Relaxed structures from a DFT study of the etch step (*N)2(*NH)Si(SH) + H2O(g) → (*N)2(*NH)Si(OH) + H2S(g) (H2O replacing SH) on β-Si3N4(0001) with 6.0 NH2 and 6.0 NH per nm²

They can include metastable forms, forms that only their symmetry keeps from distorting, and reference structures, such as a clean host or a free molecule. Many lattices were held, and may come from another functional. Learned potentials proposed many of the starting structures, and made any amorphous part.

A slab (44 H, 68 N, 1 S and 45 Si atoms), relaxed in r2SCAN+rVV10 with the first 60 atoms held:
158
Lattice="13.1581 0 0 -6.5791 11.3953 0 0 0 22.5" pbc="T T F"
H 10.907 0.976 6
H 6.859 1.361 6
H 1.971 1.461 6
H 4.328 4.775 6
H 0.28 5.159 6
H 8.55 5.26 6
H -2.251 8.573 6
H 6.859 8.958 6
H 1.971 9.058 6
H 4.546 1.866 6.36
H -0.657 2.727 6.36
H 9.269 3.005 6.359
H -2.033 5.664 6.36
H 5.922 6.525 6.36
H 2.689 6.803 6.359
H 4.546 9.463 6.36
H -0.657 10.323 6.36
H -3.89 10.602 6.359
N 8.772 0 7.197
Si 10.487 0.212 7.197
Si 7.731 1.379 7.197
Si 1.52 2.207 7.197
N -0.203 2.392 7.197
N 4.609 2.426 7.197
N 8.752 2.779 7.197
N 2.193 3.798 7.197
Si 3.908 4.011 7.197
Si 1.152 5.177 7.197
Si 8.099 6.006 7.197
N -1.97 6.225 7.197
N 6.376 6.191 7.197
N 2.173 6.577 7.197
N -4.386 7.597 7.197
Si -2.672 7.809 7.197
Si 7.731 8.975 7.197
Si 1.52 9.804 7.197
N -0.203 9.989 7.197
N 4.609 10.023 7.197
N -4.406 10.375 7.197
N 4.386 0 8.649
N 10.985 1.02 8.649
N 1.97 1.372 8.649
N 6.783 1.406 8.649
Si 5.059 1.591 8.649
Si -1.152 2.42 8.649
Si 9.251 3.586 8.649
N -2.193 3.799 8.649
N 4.406 4.818 8.649
N 0.203 5.205 8.649
N 8.549 5.171 8.649
Si -1.52 5.389 8.649
Si 5.427 6.218 8.649
Si 2.672 7.384 8.649
N 4.386 7.597 8.649
N -2.173 8.617 8.649
N 1.97 8.969 8.649
N 6.782 9.003 8.649
Si 5.059 9.188 8.649
Si -1.152 10.017 8.649
Si -3.908 11.183 8.649
N 8.772 -0.001 10.126
Si 10.492 0.198 10.1
Si 7.74 1.389 10.1
Si 1.507 2.208 10.102
N -0.218 2.388 10.094
N 4.615 2.413 10.095
N 8.759 2.792 10.093
N 2.192 3.798 10.129
Si 3.913 4 10.1
Si 1.159 5.19 10.101
Si 8.085 6.008 10.101
N -1.963 6.211 10.094
N 6.36 6.191 10.094
N 2.181 6.591 10.094
N -4.386 7.598 10.129
Si -2.665 7.797 10.102
Si 7.737 8.987 10.101
Si 1.505 9.805 10.101
N -0.22 9.989 10.094
N 4.618 10.009 10.094
N -4.401 10.392 10.094
Si -1.171 2.407 11.549
N 4.386 0 11.648
N 10.986 1.001 11.554
N 1.953 1.376 11.566
N 6.796 1.416 11.553
Si 5.078 1.585 11.552
Si 9.244 3.603 11.554
N 10.963 3.799 11.644
N 4.411 4.803 11.552
N 0.215 5.219 11.553
N 8.53 5.175 11.554
Si -1.504 5.386 11.556
Si 5.417 6.208 11.555
Si 2.667 7.401 11.556
N 4.385 7.597 11.649
N -2.168 8.599 11.555
N 1.953 8.974 11.555
N 6.794 9.014 11.554
Si 5.074 9.184 11.556
Si -1.163 10.004 11.556
Si -3.91 11.195 11.556
N -0.168 2.417 12.931
N 4.571 2.46 12.93
N 8.752 2.726 12.935
N 6.421 6.215 12.938
N -2.012 6.251 12.937
N 2.168 6.529 12.938
N -0.158 10.016 12.937
N 4.563 10.05 12.937
N -4.401 10.312 12.93
Si 10.477 0.228 13.02
Si 7.725 1.363 13.017
Si 1.519 2.233 13.008
Si 3.901 4.03 13.015
Si 1.139 5.168 13.02
Si 8.116 6.005 13.019
Si -2.681 7.822 13.019
Si 7.724 8.954 13.015
Si 1.537 9.806 13.018
N 8.772 0.001 13.179
N 2.196 3.806 13.157
N 8.772 7.593 13.179
H 9.51 2.682 13.618
H -0.517 3.07 13.633
H -2.423 5.618 13.625
H 2.921 6.485 13.626
H 6.081 6.893 13.622
H 4.143 9.417 13.619
H -3.652 10.276 13.622
H -0.503 10.688 13.623
H 4.266 1.83 13.668
N 10.914 1.13 14.426
N 6.728 1.298 14.428
N 4.328 4.921 14.428
N 0.149 5.073 14.425
N 8.679 5.172 14.423
N -2.244 8.725 14.424
N 6.724 8.892 14.422
N 2.099 8.976 14.425
H 6.048 9.633 14.549
H 11.895 1.313 14.595
H 6.105 2.074 14.604
H 8.369 4.218 14.555
H 5.306 5.132 14.573
H -0.513 5.812 14.609
H 1.785 8.026 14.566
H -1.263 8.927 14.566
H 1.546 0.173 14.702
S 2.031 1.405 14.936
H 10.45 0.83 15.274
H 7.219 1.029 15.271
H 3.883 4.6 15.279
H 0.608 4.745 15.264
H 8.617 5.705 15.281
H -2.688 8.421 15.28
H 7.215 8.685 15.282
H 2.051 9.514 15.28

A slab (44 H, 68 N, 1 S and 45 Si atoms), relaxed in r2SCAN+rVV10 with the first 60 atoms held:
158
Lattice="13.1581 0 0 -6.5791 11.3953 0 0 0 22.5" pbc="T T F"
H 10.907 0.976 6
H 6.859 1.361 6
H 1.971 1.461 6
H 4.328 4.775 6
H 0.28 5.159 6
H 8.55 5.26 6
H -2.251 8.573 6
H 6.859 8.958 6
H 1.971 9.058 6
H 4.546 1.866 6.36
H -0.657 2.727 6.36
H 9.269 3.005 6.359
H -2.033 5.664 6.36
H 5.922 6.525 6.36
H 2.689 6.803 6.359
H 4.546 9.463 6.36
H -0.657 10.323 6.36
H -3.89 10.602 6.359
N 8.772 0 7.197
Si 10.487 0.212 7.197
Si 7.731 1.379 7.197
Si 1.52 2.207 7.197
N -0.203 2.392 7.197
N 4.609 2.426 7.197
N 8.752 2.779 7.197
N 2.193 3.798 7.197
Si 3.908 4.011 7.197
Si 1.152 5.177 7.197
Si 8.099 6.006 7.197
N -1.97 6.225 7.197
N 6.376 6.191 7.197
N 2.173 6.577 7.197
N -4.386 7.597 7.197
Si -2.672 7.809 7.197
Si 7.731 8.975 7.197
Si 1.52 9.804 7.197
N -0.203 9.989 7.197
N 4.609 10.023 7.197
N -4.406 10.375 7.197
N 4.386 0 8.649
N 10.985 1.02 8.649
N 1.97 1.372 8.649
N 6.783 1.406 8.649
Si 5.059 1.591 8.649
Si -1.152 2.42 8.649
Si 9.251 3.586 8.649
N -2.193 3.799 8.649
N 4.406 4.818 8.649
N 0.203 5.205 8.649
N 8.549 5.171 8.649
Si -1.52 5.389 8.649
Si 5.427 6.218 8.649
Si 2.672 7.384 8.649
N 4.386 7.597 8.649
N -2.173 8.617 8.649
N 1.97 8.969 8.649
N 6.782 9.003 8.649
Si 5.059 9.188 8.649
Si -1.152 10.017 8.649
Si -3.908 11.183 8.649
N 8.772 -0.001 10.127
Si 10.493 0.199 10.101
Si 7.74 1.389 10.1
Si 1.506 2.21 10.099
N -0.218 2.39 10.094
N 4.616 2.413 10.095
N 8.759 2.793 10.094
N 2.193 3.799 10.13
Si 3.914 4 10.101
Si 1.158 5.19 10.101
Si 8.085 6.007 10.101
N -1.962 6.212 10.094
N 6.359 6.189 10.095
N 2.181 6.59 10.094
N -4.386 7.597 10.127
Si -2.665 7.797 10.101
Si 7.737 8.986 10.102
Si 1.506 9.804 10.102
N -0.219 9.989 10.094
N 4.617 10.01 10.093
N -4.399 10.39 10.094
N 4.388 0.001 11.647
N 10.987 1.002 11.554
N 1.956 1.375 11.556
N 6.798 1.417 11.555
Si 5.08 1.585 11.552
Si -1.171 2.409 11.55
Si 9.243 3.605 11.555
N 10.963 3.8 11.645
N 4.409 4.801 11.556
N 0.214 5.217 11.555
N 8.53 5.177 11.556
Si -1.506 5.387 11.556
Si 5.416 6.208 11.557
Si 2.667 7.4 11.556
N 4.386 7.597 11.647
N -2.17 8.602 11.554
N 1.952 8.973 11.555
N 6.795 9.017 11.554
Si 5.075 9.184 11.555
Si -1.162 10.004 11.556
Si -3.908 11.193 11.554
N -0.164 2.423 12.931
N 4.571 2.457 12.932
N 8.754 2.727 12.937
N 6.42 6.221 12.94
N -2.017 6.254 12.936
N 2.174 6.518 12.935
N -0.155 10.017 12.936
N 4.564 10.05 12.933
N -4.412 10.335 12.938
Si 10.48 0.226 13.02
Si 7.727 1.363 13.018
Si 1.521 2.214 13
Si 3.899 4.025 13.018
Si 1.14 5.16 13.018
Si 8.116 6.015 13.018
Si -2.683 7.828 13.02
Si 7.72 8.969 13.021
Si 1.539 9.806 13.019
N 8.774 0.001 13.181
N 2.192 3.792 13.175
N -4.388 7.605 13.176
H 9.513 2.683 13.619
H -0.513 3.076 13.633
H -2.437 5.623 13.62
H 2.927 6.479 13.623
H 6.085 6.909 13.617
H 4.166 9.417 13.628
H -3.675 10.305 13.643
H -0.504 10.685 13.624
H 4.253 1.823 13.663
N 10.925 1.125 14.427
N 6.729 1.299 14.429
N 4.332 4.921 14.427
N 0.143 5.085 14.424
N 8.682 5.181 14.422
N -2.242 8.728 14.423
N 6.716 8.89 14.426
N 2.097 8.972 14.424
H 11.913 1.275 14.591
H 6.103 2.074 14.598
H 8.373 4.227 14.551
H 5.309 5.148 14.556
H -0.529 5.828 14.564
H 1.779 8.022 14.561
H -1.264 8.928 14.576
H 6.09 9.673 14.565
S 2.038 1.153 14.834
H 10.465 0.814 15.273
H 7.222 1.039 15.273
H 3.902 4.607 15.287
H 0.623 4.847 15.281
H 8.616 5.713 15.28
H -2.709 8.453 15.277
H 7.242 8.71 15.273
H 2.051 9.507 15.281
H 2.128 2.324 15.495

A slab (46 H, 68 N, 1 O, 1 S and 45 Si atoms), relaxed in r2SCAN+rVV10 with the first 60 atoms held:
161
Lattice="13.1581 0 0 -6.5791 11.3953 0 0 0 25" pbc="T T F"
H 10.907 0.976 6
H 6.859 1.361 6
H 1.971 1.461 6
H 4.328 4.775 6
H 0.28 5.159 6
H 8.55 5.26 6
H -2.251 8.573 6
H 6.859 8.958 6
H 1.971 9.058 6
H 4.546 1.866 6.36
H -0.657 2.727 6.36
H 9.269 3.005 6.359
H -2.033 5.664 6.36
H 5.922 6.525 6.36
H 2.689 6.803 6.359
H 4.546 9.463 6.36
H -0.657 10.323 6.36
H -3.89 10.602 6.359
N 8.772 0 7.197
Si 10.487 0.212 7.197
Si 7.731 1.379 7.197
Si 1.52 2.207 7.197
N -0.203 2.392 7.197
N 4.609 2.426 7.197
N 8.752 2.779 7.197
N 2.193 3.798 7.197
Si 3.908 4.011 7.197
Si 1.152 5.177 7.197
Si 8.099 6.006 7.197
N -1.97 6.225 7.197
N 6.376 6.191 7.197
N 2.173 6.577 7.197
N -4.386 7.597 7.197
Si -2.672 7.809 7.197
Si 7.731 8.975 7.197
Si 1.52 9.804 7.197
N -0.203 9.989 7.197
N 4.609 10.023 7.197
N -4.406 10.375 7.197
N 4.386 0 8.649
N 10.985 1.02 8.649
N 1.97 1.372 8.649
N 6.783 1.406 8.649
Si 5.059 1.591 8.649
Si -1.152 2.42 8.649
Si 9.251 3.586 8.649
N -2.193 3.799 8.649
N 4.406 4.818 8.649
N 0.203 5.205 8.649
N 8.549 5.171 8.649
Si -1.52 5.389 8.649
Si 5.427 6.218 8.649
Si 2.672 7.384 8.649
N 4.386 7.597 8.649
N -2.173 8.617 8.649
N 1.97 8.969 8.649
N 6.782 9.003 8.649
Si 5.059 9.188 8.649
Si -1.152 10.017 8.649
Si -3.908 11.183 8.649
Si 10.505 0.202 10.108
Si 7.74 1.378 10.097
Si 1.503 2.198 10.132
N -0.224 2.393 10.101
N 4.617 2.41 10.093
N 8.751 2.785 10.085
N 2.19 3.789 10.125
Si 3.907 3.996 10.098
Si 1.162 5.185 10.097
Si 8.079 6.009 10.098
N -1.967 6.22 10.084
N 6.356 6.188 10.096
N 2.188 6.585 10.088
N 8.769 7.599 10.132
Si -2.668 7.8 10.098
Si 7.737 8.989 10.099
Si 1.51 9.801 10.103
N -0.216 9.987 10.093
N 4.63 10.011 10.099
N -4.394 10.388 10.097
N 2.203 11.39 10.137
Si 9.228 3.605 11.534
N 0.214 5.243 11.541
N 8.514 5.17 11.548
Si -1.502 5.395 11.536
N 11.004 1.009 11.568
N 1.919 1.356 11.613
N 6.8 1.4 11.551
Si 5.082 1.586 11.551
Si -1.192 2.449 11.551
N 10.931 3.825 11.597
N 4.395 4.794 11.553
Si 5.409 6.189 11.557
Si 2.674 7.391 11.55
N 4.393 7.59 11.645
N -2.163 8.591 11.558
N 1.951 8.964 11.554
N 6.802 9.011 11.561
Si 5.075 9.178 11.562
Si -1.159 10 11.553
Si -3.902 11.196 11.556
N -2.188 11.392 11.644
N 4.589 2.457 12.926
N 8.74 2.722 12.916
N -1.997 6.235 12.936
N 6.418 6.196 12.94
N 2.191 6.509 12.926
N -0.157 10.013 12.938
N 4.531 10.028 12.94
N -4.338 10.244 12.938
Si 10.478 0.222 13.022
Si 7.723 1.352 13.017
N -0.26 2.664 12.959
Si 3.85 3.996 13.002
Si 1.159 5.151 13
Si 8.109 5.969 13.022
Si -2.661 7.797 13.017
Si 7.744 8.878 13.002
Si 1.537 9.795 13.018
Si 1.37 2.133 13.117
N 2.15 3.75 13.127
N 8.795 7.545 13.187
N 2.194 11.386 13.192
O 0.376 0.413 13.502
H -0.477 3.528 13.453
H 9.448 2.779 13.64
H -2.39 5.596 13.626
H 2.948 6.449 13.609
H 6.068 6.848 13.641
H 4.047 9.395 13.583
H -3.558 10.157 13.596
H -0.494 10.7 13.614
H -5.504 11.086 13.559
H 4.243 1.83 13.65
H -0.246 0.444 14.252
H 11.609 1.873 14.312
N 11.023 1.051 14.447
N 6.734 1.294 14.428
N 4.279 4.901 14.416
N 0.173 5.134 14.422
N 8.658 5.13 14.434
N -2.231 8.708 14.422
N 6.739 8.861 14.398
N 2.099 8.953 14.415
H 1.81 7.992 14.536
H -1.253 8.935 14.543
H 5.963 9.505 14.469
H 6.069 2.036 14.595
H 8.25 4.22 14.605
H 5.266 5.076 14.56
H -0.424 5.925 14.614
S 2.272 1.797 15.115
H 10.364 1.167 15.202
H 7.189 0.992 15.279
H 3.848 4.547 15.261
H 0.623 4.774 15.253
H 8.623 5.698 15.271
H -2.648 8.382 15.284
H 7.178 8.669 15.286
H 2.06 9.473 15.282
H 1.961 0.529 15.433

A slab (46 H, 68 N, 1 O, 1 S and 45 Si atoms), relaxed in r2SCAN+rVV10 with the first 60 atoms held:
161
Lattice="13.1581 0 0 -6.5791 11.3953 0 0 0 25" pbc="T T F"
H 10.907 0.976 6
H 6.859 1.361 6
H 1.971 1.461 6
H 4.328 4.775 6
H 0.28 5.159 6
H 8.55 5.26 6
H -2.251 8.573 6
H 6.859 8.958 6
H 1.971 9.058 6
H 4.546 1.866 6.36
H -0.657 2.727 6.36
H 9.269 3.005 6.359
H -2.033 5.664 6.36
H 5.922 6.525 6.36
H 2.689 6.803 6.359
H 4.546 9.463 6.36
H -0.657 10.323 6.36
H -3.89 10.602 6.359
N 8.772 0 7.197
Si 10.487 0.212 7.197
Si 7.731 1.379 7.197
Si 1.52 2.207 7.197
N -0.203 2.392 7.197
N 4.609 2.426 7.197
N 8.752 2.779 7.197
N 2.193 3.798 7.197
Si 3.908 4.011 7.197
Si 1.152 5.177 7.197
Si 8.099 6.006 7.197
N -1.97 6.225 7.197
N 6.376 6.191 7.197
N 2.173 6.577 7.197
N -4.386 7.597 7.197
Si -2.672 7.809 7.197
Si 7.731 8.975 7.197
Si 1.52 9.804 7.197
N -0.203 9.989 7.197
N 4.609 10.023 7.197
N -4.406 10.375 7.197
N 4.386 0 8.649
N 10.985 1.02 8.649
N 1.97 1.372 8.649
N 6.783 1.406 8.649
Si 5.059 1.591 8.649
Si -1.152 2.42 8.649
Si 9.251 3.586 8.649
N -2.193 3.799 8.649
N 4.406 4.818 8.649
N 0.203 5.205 8.649
N 8.549 5.171 8.649
Si -1.52 5.389 8.649
Si 5.427 6.218 8.649
Si 2.672 7.384 8.649
N 4.386 7.597 8.649
N -2.173 8.617 8.649
N 1.97 8.969 8.649
N 6.782 9.003 8.649
Si 5.059 9.188 8.649
Si -1.152 10.017 8.649
Si -3.908 11.183 8.649
N 8.773 0 10.13
Si 10.494 0.2 10.102
Si 7.739 1.391 10.102
Si 1.503 2.21 10.094
N -0.22 2.393 10.093
N 4.618 2.412 10.096
N 8.758 2.795 10.095
N 2.193 3.799 10.13
Si 3.914 3.999 10.103
Si 1.159 5.19 10.102
Si 8.084 6.006 10.102
N -1.961 6.213 10.095
N 6.359 6.189 10.096
N 2.182 6.59 10.094
N -4.387 7.597 10.131
Si -2.666 7.797 10.1
Si 7.738 8.987 10.102
Si 1.508 9.804 10.102
N -0.218 9.988 10.093
N 4.619 10.01 10.094
N -4.394 10.385 10.096
N 1.947 1.373 11.541
Si -3.907 11.202 11.55
N 10.99 1.003 11.554
N 6.797 1.42 11.556
Si 5.079 1.586 11.556
Si -1.167 2.409 11.554
Si 9.244 3.605 11.557
N -2.195 3.8 11.644
N 4.411 4.797 11.561
N 0.217 5.218 11.556
N 8.533 5.18 11.557
Si -1.502 5.384 11.555
Si 5.416 6.204 11.559
Si 2.669 7.398 11.557
N 4.388 7.597 11.647
N -2.171 8.604 11.554
N 1.954 8.971 11.555
N 6.799 9.031 11.561
Si 5.075 9.186 11.558
Si -1.158 10.004 11.554
N -2.19 11.394 11.649
N -0.161 2.424 12.933
N 4.555 2.448 12.936
N 8.751 2.73 12.938
N -2.013 6.25 12.938
N 6.424 6.225 12.938
N 2.176 6.518 12.936
N -0.154 10.014 12.935
N 4.563 10.052 12.937
Si 10.478 0.23 13.021
Si 7.725 1.366 13.023
Si 1.528 2.218 12.997
Si 3.895 4.022 13.027
Si 1.143 5.158 13.023
Si 8.118 6.015 13.02
Si -2.677 7.818 13.012
Si 7.721 8.967 13.027
Si 1.542 9.806 13.017
N -4.393 10.344 12.968
N 8.773 0.001 13.178
N 2.19 3.79 13.182
N -4.382 7.61 13.178
H 9.507 2.686 13.622
H -0.501 3.099 13.619
H -2.43 5.617 13.622
H 2.929 6.477 13.624
H 6.08 6.896 13.626
H 4.147 9.419 13.622
H -3.584 10.194 13.579
H -0.485 10.707 13.608
H 4.218 1.816 13.659
H 1.869 0.373 14.081
O 1.982 1.328 14.305
N 10.914 1.135 14.423
N 6.728 1.28 14.421
N 4.334 4.918 14.433
N 0.146 5.081 14.426
N 8.684 5.188 14.425
N -2.223 8.73 14.417
N 6.719 8.897 14.428
N 2.102 8.974 14.422
H -1.229 8.892 14.531
H 11.894 1.328 14.58
H 6.06 2.009 14.62
H 8.373 4.236 14.561
H 5.315 5.123 14.567
H -0.515 5.826 14.593
H 1.795 8.022 14.566
H 6.052 9.646 14.556
H 10.456 0.842 15.276
H 7.164 0.945 15.269
H 3.906 4.584 15.287
H 0.617 4.793 15.274
H 8.622 5.722 15.282
H -2.639 8.387 15.275
H 7.222 8.708 15.286
H 2.073 9.51 15.279
H -2.292 10.814 15.72
H 3.128 0.938 15.973
S 4.019 0.265 16.732

A slab (46 H, 68 N, 1 O, 1 S and 45 Si atoms), relaxed in r2SCAN+rVV10 with the first 60 atoms held:
161
Lattice="13.1581 0 0 -6.5791 11.3953 0 0 0 25" pbc="T T F"
H 10.907 0.976 6
H 6.859 1.361 6
H 1.971 1.461 6
H 4.328 4.775 6
H 0.28 5.159 6
H 8.55 5.26 6
H -2.251 8.573 6
H 6.859 8.958 6
H 1.971 9.058 6
H 4.546 1.866 6.36
H -0.657 2.727 6.36
H 9.269 3.005 6.359
H -2.033 5.664 6.36
H 5.922 6.525 6.36
H 2.689 6.803 6.359
H 4.546 9.463 6.36
H -0.657 10.323 6.36
H -3.89 10.602 6.359
N 8.772 0 7.197
Si 10.487 0.212 7.197
Si 7.731 1.379 7.197
Si 1.52 2.207 7.197
N -0.203 2.392 7.197
N 4.609 2.426 7.197
N 8.752 2.779 7.197
N 2.193 3.798 7.197
Si 3.908 4.011 7.197
Si 1.152 5.177 7.197
Si 8.099 6.006 7.197
N -1.97 6.225 7.197
N 6.376 6.191 7.197
N 2.173 6.577 7.197
N -4.386 7.597 7.197
Si -2.672 7.809 7.197
Si 7.731 8.975 7.197
Si 1.52 9.804 7.197
N -0.203 9.989 7.197
N 4.609 10.023 7.197
N -4.406 10.375 7.197
N 4.386 0 8.649
N 10.985 1.02 8.649
N 1.97 1.372 8.649
N 6.783 1.406 8.649
Si 5.059 1.591 8.649
Si -1.152 2.42 8.649
Si 9.251 3.586 8.649
N -2.193 3.799 8.649
N 4.406 4.818 8.649
N 0.203 5.205 8.649
N 8.549 5.171 8.649
Si -1.52 5.389 8.649
Si 5.427 6.218 8.649
Si 2.672 7.384 8.649
N 4.386 7.597 8.649
N -2.173 8.617 8.649
N 1.97 8.969 8.649
N 6.782 9.003 8.649
Si 5.059 9.188 8.649
Si -1.152 10.017 8.649
Si -3.908 11.183 8.649
Si 10.493 0.198 10.101
Si 7.74 1.388 10.1
Si 1.506 2.211 10.098
N -0.219 2.387 10.096
N 4.615 2.414 10.094
N 8.76 2.791 10.093
N 2.191 3.799 10.129
Si 3.913 4.001 10.102
Si 1.158 5.191 10.103
Si 8.085 6.007 10.101
N -1.963 6.211 10.093
N 6.36 6.19 10.094
N 2.18 6.591 10.094
N -4.386 7.598 10.132
Si -2.665 7.797 10.102
Si 7.737 8.987 10.102
Si 1.506 9.804 10.102
N -0.219 9.989 10.094
N 4.619 10.01 10.094
N -4.402 10.392 10.094
N 2.194 11.394 10.13
N 4.387 0.002 11.648
N 10.989 1 11.557
N 1.955 1.377 11.56
N 6.797 1.414 11.553
Si 5.079 1.588 11.552
Si -1.17 2.406 11.554
Si 9.245 3.603 11.554
N -2.193 3.798 11.645
N 4.408 4.803 11.553
N 0.214 5.218 11.556
N 8.532 5.175 11.554
Si -1.505 5.386 11.555
Si 5.416 6.205 11.556
Si 2.668 7.4 11.556
N 4.387 7.597 11.646
N -2.169 8.601 11.555
N 1.952 8.973 11.556
N 6.793 9.015 11.555
Si 5.075 9.183 11.556
Si -1.164 10.005 11.556
Si -3.909 11.194 11.555
N -0.165 2.416 12.942
N 4.578 2.467 12.929
N 8.752 2.726 12.934
N 6.421 6.211 12.936
N -2.022 6.251 12.933
N 2.174 6.527 12.937
N -0.159 10.017 12.937
N 4.561 10.048 12.938
N -4.406 10.315 12.926
Si 10.475 0.225 13.022
Si 7.725 1.363 13.017
Si 1.523 2.241 12.99
Si 3.906 4.037 13.026
Si 1.137 5.173 13.026
Si 8.115 6.005 13.019
Si -2.684 7.824 13.019
Si 7.722 8.956 13.017
Si 1.535 9.804 13.019
N 2.198 3.806 13.16
N 8.77 7.595 13.183
N 2.191 11.394 13.183
H 9.509 2.682 13.619
H -0.494 3.099 13.629
H -2.435 5.618 13.619
H 2.931 6.478 13.621
H 6.072 6.874 13.629
H 4.134 9.413 13.616
H -3.672 10.3 13.635
H -0.507 10.684 13.625
H 4.322 1.836 13.683
N 10.909 1.131 14.427
N 6.731 1.305 14.432
N 4.314 4.917 14.44
N 0.144 5.087 14.426
N 8.679 5.172 14.424
N -2.24 8.723 14.426
N 6.725 8.9 14.425
N 2.097 8.973 14.425
H -0.539 5.823 14.546
H 6.034 9.627 14.549
H 11.885 1.345 14.581
H 6.136 2.1 14.622
H 8.366 4.22 14.558
H 5.282 5.129 14.631
H 1.792 8.018 14.562
H -1.257 8.915 14.563
H 1.393 0.21 14.789
S 2.081 1.358 14.902
H 10.457 0.829 15.279
H 7.227 1.021 15.267
H 3.778 4.705 15.274
H 0.654 4.902 15.286
H 8.62 5.707 15.281
H -2.676 8.402 15.281
H 7.206 8.682 15.287
H 2.046 9.507 15.282
H 1.947 3.238 16.244
O 2.125 4.121 16.618
H 2.105 3.993 17.57

A slab (46 H, 68 N, 1 O, 1 S and 45 Si atoms), relaxed in r2SCAN+rVV10 with the first 60 atoms held:
161
Lattice="13.1581 0 0 -6.5791 11.3953 0 0 0 25" pbc="T T F"
H 10.907 0.976 6
H 6.859 1.361 6
H 1.971 1.461 6
H 4.328 4.775 6
H 0.28 5.159 6
H 8.55 5.26 6
H -2.251 8.573 6
H 6.859 8.958 6
H 1.971 9.058 6
H 4.546 1.866 6.36
H -0.657 2.727 6.36
H 9.269 3.005 6.359
H -2.033 5.664 6.36
H 5.922 6.525 6.36
H 2.689 6.803 6.359
H 4.546 9.463 6.36
H -0.657 10.323 6.36
H -3.89 10.602 6.359
N 8.772 0 7.197
Si 10.487 0.212 7.197
Si 7.731 1.379 7.197
Si 1.52 2.207 7.197
N -0.203 2.392 7.197
N 4.609 2.426 7.197
N 8.752 2.779 7.197
N 2.193 3.798 7.197
Si 3.908 4.011 7.197
Si 1.152 5.177 7.197
Si 8.099 6.006 7.197
N -1.97 6.225 7.197
N 6.376 6.191 7.197
N 2.173 6.577 7.197
N -4.386 7.597 7.197
Si -2.672 7.809 7.197
Si 7.731 8.975 7.197
Si 1.52 9.804 7.197
N -0.203 9.989 7.197
N 4.609 10.023 7.197
N -4.406 10.375 7.197
N 4.386 0 8.649
N 10.985 1.02 8.649
N 1.97 1.372 8.649
N 6.783 1.406 8.649
Si 5.059 1.591 8.649
Si -1.152 2.42 8.649
Si 9.251 3.586 8.649
N -2.193 3.799 8.649
N 4.406 4.818 8.649
N 0.203 5.205 8.649
N 8.549 5.171 8.649
Si -1.52 5.389 8.649
Si 5.427 6.218 8.649
Si 2.672 7.384 8.649
N 4.386 7.597 8.649
N -2.173 8.617 8.649
N 1.97 8.969 8.649
N 6.782 9.003 8.649
Si 5.059 9.188 8.649
Si -1.152 10.017 8.649
Si -3.908 11.183 8.649
Si 10.492 0.199 10.103
Si 7.74 1.387 10.099
Si 1.507 2.209 10.101
N -0.218 2.39 10.098
N 4.614 2.414 10.093
N 8.758 2.792 10.092
N 2.192 3.799 10.132
Si 3.913 4.001 10.101
Si 1.158 5.19 10.103
Si 8.086 6.007 10.101
N -1.962 6.21 10.095
N 6.362 6.191 10.093
N 2.181 6.59 10.094
N -4.385 7.598 10.129
Si -2.664 7.797 10.102
Si 7.738 8.987 10.102
Si 1.505 9.804 10.101
N -0.22 9.988 10.094
N 4.62 10.011 10.094
N -4.401 10.393 10.094
N 2.193 11.393 10.125
N 6.794 1.413 11.549
Si 5.078 1.585 11.549
N 4.387 0 11.647
N 10.984 1.001 11.556
N 1.957 1.378 11.565
Si -1.172 2.401 11.553
Si 9.24 3.6 11.554
N 10.962 3.794 11.648
N 4.411 4.806 11.552
N 0.212 5.217 11.56
N 8.532 5.175 11.554
Si -1.51 5.382 11.556
Si 5.419 6.211 11.555
Si 2.674 7.404 11.552
N 4.391 7.602 11.645
N -2.167 8.596 11.556
N 1.952 8.972 11.553
N 6.796 9.015 11.555
Si 5.078 9.191 11.559
Si -1.162 10.002 11.556
Si -3.909 11.194 11.556
N -0.162 2.402 12.936
N 4.575 2.462 12.926
N 8.74 2.729 12.934
N -2.019 6.243 12.941
N 6.42 6.214 12.939
N 2.189 6.523 12.932
N -0.158 10.01 12.937
N 4.572 10.059 12.94
N -4.398 10.311 12.928
Si 10.476 0.232 13.032
Si 7.721 1.36 13.013
Si 1.525 2.232 13.007
Si 3.906 4.031 13.016
Si 1.149 5.173 13.014
Si 8.115 6.002 13.021
Si -2.682 7.82 13.02
Si 7.725 8.954 13.018
Si 1.539 9.805 13.017
N 2.197 3.807 13.167
N 8.772 7.591 13.18
N 2.188 11.393 13.167
H 9.505 2.668 13.61
H -2.462 5.613 13.613
H 2.947 6.478 13.614
H 6.082 6.894 13.623
H 4.163 9.426 13.629
H -3.649 10.275 13.621
H -0.501 10.685 13.622
H 4.294 1.832 13.673
H -0.552 2.968 13.685
N 10.844 1.132 14.441
N 6.726 1.292 14.426
N 4.331 4.917 14.434
N 8.688 5.173 14.42
N -2.24 8.72 14.424
N 6.729 8.894 14.426
N 2.107 8.976 14.419
N 0.177 5.179 14.46
H -0.517 5.923 14.461
H 6.123 2.08 14.619
H 8.396 4.216 14.564
H 5.309 5.131 14.576
H 1.799 8.026 14.567
H -1.261 8.933 14.56
H 6.061 9.64 14.569
H 1.541 0.17 14.717
H 11.749 1.453 14.75
S 2.091 1.38 14.919
H 10.239 0.985 15.236
H 7.214 1.001 15.263
H 3.896 4.58 15.283
H 0.77 5.272 15.281
H 8.667 5.705 15.279
H -2.677 8.414 15.283
H 7.214 8.66 15.282
H 2.092 9.514 15.275
H -0.499 3.704 15.641
H 0.265 2.475 16.109
O -0.581 2.933 16.232
